Monoclinic Zn4AtI7 from first principles

This crystal was modelled from PbAt2 (P63mc; itself a constructed crystal) by replacing 87.5% of the At by I in an ordered pattern, then replacing Pb by Zn.

How was it computed?
r2SCAN+rVV10: meta-GGA DFT (our DFT code), gave the structure
HSE06: hybrid DFT (VASP), at the r2SCAN+rVV10 geometry
rVV10: plane-wave DFT (our DFT code), relaxed for itself
HSE12: hybrid DFT (our DFT code), at the r2SCAN+rVV10 geometry

Computing times, on virtual CPUs of a shared AMD EPYC server
Method | k-points | One run
r2SCAN+rVV10 (our DFT code) | 6×4×6 | 1.9 min on 4 CPUs
r2SCAN+rVV10 (VASP) | 6×4×6 | not given
rVV10 (our DFT code) | 6×4×6 | 3.1 min on 2 CPUs
SCAN+rVV10 (VASP) | 6×4×6 | not given
r2SCAN (our DFT code) | 6×4×6 | 2.1 min on 2 CPUs
HSE12 (our DFT code) | 4×2×4 | 3.3 min on 6 CPUs
HSE06 (VASP) | 4×2×4 | not given
One run is the wall time to compute the 12-atom cell from scratch, at fixed geometry with those k-points, plus any analysis of its bands, orbitals and charges, which differs between methods. Semilocal runs correct the energies, forces and stresses of HSE12 (our DFT code) and HSE06 (VASP) for a coarse k-mesh, and a single run's time leaves them out.

Spin-orbit coupling is left out of the properties listed below, though the crystal holds I. The formation energy's elemental references include the I2 molecule. Spin-orbit coupling splits the 6p bands of At by 2 eV or more, so the gaps, masses and densities of states of a method without it are rough. HSE12 is a refit of the screened hybrid HSE06, with more exact exchange. The HSE06 k-mesh is coarse, which can put its gap about 0.05 eV off.

Where are the atoms?
The crystal is monoclinic (Cm). Its primitive cell in POSCAR format:
Zn4AtI7
1.0
-4.054 0 0
0 7.0061 0.0005
-2.027 -3.5039 -13.5929
Zn At I
4 1 7
Direct
0.9991 0.335 0.0019
0.4988 0.8338 0.0024
0.7502 0.9165 0.4995
0.2508 0.4159 0.4985
0.0618 0.939 0.8764
0.5587 0.4415 0.8826
0.3097 0.69 0.3806
0.8098 0.1894 0.3803
0.1909 0.1435 0.6182
0.6911 0.6424 0.6179
0.9396 0.7262 0.1208
0.4395 0.2268 0.121

What does the calculation predict?
Property | Method and value
Band gap (eV) | r2SCAN+rVV10 gives 1.85, HSE06 gives 2.41, rVV10 gives 1.27, HSE12 gives 2.66
Formation energy (eV/atom) | r2SCAN+rVV10 gives −0.816, rVV10 gives −0.770
Volume per atom (Å³) | r2SCAN+rVV10 gives 32.17, rVV10 gives 33.06

In r2SCAN+rVV10 the gap is direct; the valence edge is mainly At p; the conduction edge is mainly Zn s and I p.